Relaxed point defects in Rh3InV4O16 (P2/m)

Each is one defect in a periodic cell, named by the atoms that it adds and removes. Nearby atoms may have rearranged, and its site needn't be the most stable one. Unless it was free, the lattice is the bulk crystal's, which may come from another functional.

Si in place of one V atom (In4O64Rh12SiV15, charge -1), loosely relaxed in r2SCAN:
96
Lattice="0 -11.2163 0 8.3796 -5.6081 6.2936 -8.4153 -5.6081 6.2943" pbc="T T T"
O -0.141 -12.514 1.583
O -0.137 -9.918 1.584
V -1.15 -8.427 1.574
O -0.161 -6.906 1.571
O -0.156 -4.311 1.573
V -1.15 -2.791 1.574
O -2.213 -8.426 2.875
O -2.213 -2.794 2.875
O 2.016 -11.221 3.023
O 1.963 -5.61 2.983
Rh 4.157 -13.979 3.132
Rh 0.042 -11.217 3.149
Rh 4.157 -8.455 3.133
Rh -0.001 -5.61 3.141
Rh -4.187 -14.012 3.153
Rh -4.187 -8.424 3.153
O -1.965 -5.609 3.282
O 2.201 -14.028 3.42
O -1.959 -11.216 3.357
O 2.201 -8.406 3.419
O 4.379 -12.665 4.646
V 5.424 -11.217 4.618
O 4.38 -9.767 4.649
O -4.005 -7.053 4.616
O 4.395 -7.069 4.613
V -2.954 -5.609 4.621
V 5.442 -5.609 4.622
O -4.004 -4.164 4.618
O 4.396 -4.148 4.613
V 1.162 -14.018 4.73
O -4.001 -12.692 4.68
O 0.163 -12.517 4.722
V -2.968 -11.217 4.676
O 0.167 -9.921 4.724
O -4.002 -9.742 4.681
V 1.162 -8.418 4.73
O 0.147 -6.911 4.71
O 0.152 -4.311 4.711
O -1.991 -11.213 6.046
O 6.392 -11.213 5.993
O -1.995 -5.604 6
O 6.424 -5.608 5.976
O -6.392 -13.987 6.113
O 2.058 -14.03 6.126
O -6.391 -8.448 6.114
O 2.059 -8.407 6.126
Rh -8.352 -16.826 6.302
In -4.269 -14.128 6.329
In 4.197 -14.032 6.286
Rh -0.013 -11.218 6.299
In 4.197 -8.402 6.287
In -4.267 -8.308 6.329
Rh -0.017 -5.609 6.287
O -2.111 -14.039 6.469
O 6.338 -14.035 6.47
O -2.108 -8.395 6.466
O 6.338 -8.4 6.47
O -6.362 -16.823 6.566
O 1.969 -16.831 6.582
O -6.439 -11.224 6.577
O 1.973 -11.223 6.591
O 3.991 -18.268 7.949
O -0.193 -18.127 7.863
O -0.189 -15.521 7.865
O 3.989 -15.384 7.95
V -1.217 -14.025 7.861
O -4.443 -12.7 7.932
O 3.994 -12.678 7.943
O -0.2 -12.523 7.875
V -5.458 -11.219 7.94
O -0.195 -9.908 7.876
O 3.994 -9.759 7.944
O -4.444 -9.737 7.934
V -1.216 -8.408 7.859
O -4.512 -18.169 7.955
Si -5.542 -16.825 7.962
V 2.93 -16.827 7.96
O -4.511 -15.483 7.956
V 2.95 -11.219 7.954
O -2.285 -14.053 9.155
O -2.284 -8.384 9.152
O 1.933 -16.825 9.293
O 1.948 -11.219 9.283
Rh -0.036 -16.825 9.43
Rh -0.02 -11.217 9.437
O -1.998 -16.825 9.575
O -1.985 -11.215 9.572
O 2.221 -19.621 9.705
O 2.221 -14.028 9.706
V 1.139 -19.625 10.992
O 0.112 -18.127 10.989
O 0.117 -15.527 10.991
V 1.139 -14.026 10.993
O 0.153 -12.516 11
O 0.157 -9.921 11.001
Rh -0.039 -16.826 12.575

Si in place of one V atom (In4O64Rh12SiV15, atomic moments summing to 0.9 μB), loosely relaxed in r2SCAN:
96
Lattice="0 -11.2163 0 8.3796 -5.6081 6.2936 -8.4153 -5.6081 6.2943" pbc="T T T"
O -0.122 -12.513 1.58
O -0.138 -9.939 1.583
V -1.146 -8.419 1.572
O -0.167 -6.898 1.571
O -0.156 -4.312 1.572
V -1.145 -2.796 1.57
O -2.212 -8.423 2.866
O -2.209 -2.794 2.867
O 2 -11.209 3.017
O 1.964 -5.608 2.981
Rh 4.161 -13.98 3.134
Rh 0.056 -11.217 3.143
Rh 4.16 -8.45 3.132
Rh -0.001 -5.609 3.139
Rh -4.182 -14.008 3.151
Rh -4.184 -8.422 3.15
O -1.936 -11.217 3.325
O -1.964 -5.609 3.283
O 2.207 -14.02 3.424
O 2.205 -8.407 3.421
O 4.377 -12.662 4.647
V 5.426 -11.213 4.622
O 4.38 -9.764 4.648
O -4.002 -7.055 4.62
O 4.406 -7.069 4.608
V -2.953 -5.608 4.623
V 5.45 -5.608 4.622
O -4.001 -4.159 4.62
O 4.409 -4.144 4.61
V 1.161 -14.024 4.73
O -3.985 -12.681 4.671
O 0.178 -12.497 4.71
V -2.948 -11.216 4.653
O 0.168 -9.921 4.715
O -3.984 -9.748 4.671
V 1.163 -8.41 4.731
O 0.149 -6.908 4.709
O 0.16 -4.318 4.708
O -1.981 -11.212 6.029
O 6.397 -11.21 5.995
O -1.994 -5.602 6.001
O 6.44 -5.607 5.978
O -6.391 -13.986 6.116
O 2.052 -14.03 6.124
O -6.387 -8.446 6.112
O 2.056 -8.404 6.126
Rh -8.344 -16.823 6.3
In -4.263 -14.114 6.323
In 4.196 -14.027 6.288
Rh -0.009 -11.216 6.296
In 4.198 -8.4 6.29
In -4.257 -8.321 6.323
Rh -0.017 -5.609 6.288
O -2.107 -14.036 6.467
O 6.344 -14.035 6.471
O -2.101 -8.394 6.468
O 6.345 -8.395 6.468
O -6.375 -16.818 6.564
O 1.968 -16.829 6.579
O -6.437 -11.221 6.576
O 1.973 -11.221 6.589
O 3.992 -18.264 7.948
O -0.195 -18.121 7.865
O -0.189 -15.52 7.864
O 3.99 -15.38 7.946
V -1.215 -14.023 7.859
O -4.441 -12.698 7.931
O 3.992 -12.676 7.945
O -0.195 -12.519 7.872
V -5.456 -11.217 7.939
O -0.197 -9.919 7.872
O 3.994 -9.756 7.947
O -4.44 -9.735 7.934
V -1.212 -8.408 7.861
O -4.531 -18.175 7.958
Si -5.537 -16.827 7.955
V 2.929 -16.823 7.958
O -4.53 -15.479 7.959
V 2.95 -11.214 7.955
O -2.284 -14.052 9.152
O -2.284 -8.384 9.15
O 1.932 -16.822 9.292
O 1.948 -11.214 9.285
Rh -0.036 -16.823 9.429
Rh -0.017 -11.217 9.437
O -1.998 -16.823 9.576
O -1.98 -11.215 9.573
O 2.228 -19.617 9.71
O 2.227 -14.026 9.71
V 1.142 -19.62 10.992
O 0.115 -18.124 10.988
O 0.126 -15.531 10.991
V 1.143 -14.029 10.992
O 0.167 -12.5 11.008
O 0.157 -9.921 11.003
Rh -0.036 -16.825 12.573
